Relaxed crystal structures

CsUO3Cl (P21/m), relaxed in r2SCAN:
{"group": "P2_1/m", "cell": {"a": 7.835, "b": 4.138, "c": 8.89, "beta": 105.58}, "sites": [["Cs", "2e", 0.148, 0.25, 0.2527], ["U", "2e", 0.3815, 0.25, 0.8309], ["O", "2e", 0.175, 0.25, 0.8894], ["O", "2e", 0.5529, 0.25, 0.0815], ["O", "2e", 0.5742, 0.25, 0.7548], ["Cl", "2e", 0.7796, 0.25, 0.4082]]}

CsTlHfO3 (Cmcm), relaxed in r2SCAN:
{"group": "Cmcm", "cell": {"a": 5.837, "b": 15.916, "c": 5.716}, "sites": [["Cs", "4c", 0, 0.2497, 0.25], ["Tl", "4c", 0, 0.5844, 0.25], ["Hf", "4c", 0, 0.9538, 0.25], ["O", "4c", 0, 0.835, 0.25], ["O", "8e", 0.2258, 0, 0]]}

Cs2HgHfO4 (P4/mmm), relaxed in r2SCAN:
{"group": "P4/mmm", "cell": {"a": 4.309, "c": 8.136}, "sites": [["Cs", "2h", 0.5, 0.5, 0.2498], ["Hg", "1a", 0, 0, 0], ["Hf", "1b", 0, 0, 0.5], ["O", "2e", 0, 0.5, 0.5], ["O", "2g", 0, 0, 0.24]]}

CsTlHfO3 (I4mm), relaxed in r2SCAN:
{"group": "I4mm", "cell": {"a": 3.992, "c": 16.9}, "sites": [["Cs", "2a", 0, 0, 0.68], ["Tl", "2a", 0, 0, 0.3795], ["Hf", "2a", 0, 0, 0.0063], ["O", "4b", 0, 0.5, -0.0301], ["O", "2a", 0, 0, 0.117]]}

CsTlHfO3 (C2/m), relaxed in r2SCAN:
{"group": "C2/m", "cell": {"a": 16.538, "b": 4.004, "c": 8.328, "beta": 105.97}, "sites": [["Cs", "2a", 0, 0, 0], ["Cs", "2c", 0, 0, 0.5], ["Tl", "4i", 0.3282, 0, 0.6562], ["Hf", "4i", 0.304, 0, 0.1552], ["O", "4i", 0.7703, 0, 0.1025], ["O", "4i", 0.2657, 0, 0.3615], ["O", "4i", 0.422, 0, 0.2067]]}

Cs2CdHfO4 (P2/m), relaxed in r2SCAN:
{"group": "P2/m", "cell": {"a": 6.151, "b": 3.365, "c": 7.101, "beta": 108.97}, "sites": [["Hf", "1a", 0, 0, 0], ["Cd", "1e", 0.5, 0.5, 0], ["Cs", "1f", 0, 0.5, 0.5], ["Cs", "1g", 0.5, 0, 0.5], ["O", "2m", 0.2456, 0, 0.85], ["O", "2n", 0.8174, 0.5, 0.8283]]}

CsTlHfO3 (Ama2), relaxed in r2SCAN:
{"group": "Ama2", "cell": {"a": 5.884, "b": 7.59, "c": 10.84}, "sites": [["Cs", "4b", 0.25, 0.1436, 0.345], ["Tl", "4b", 0.25, 0.1045, 0.6731], ["Hf", "4b", 0.25, 0.0843, 0.0084], ["O", "4a", 0, 0, 0.1247], ["O", "4a", 0, 0, 0.8817], ["O", "4b", 0.25, 0.3365, 0.0224]]}
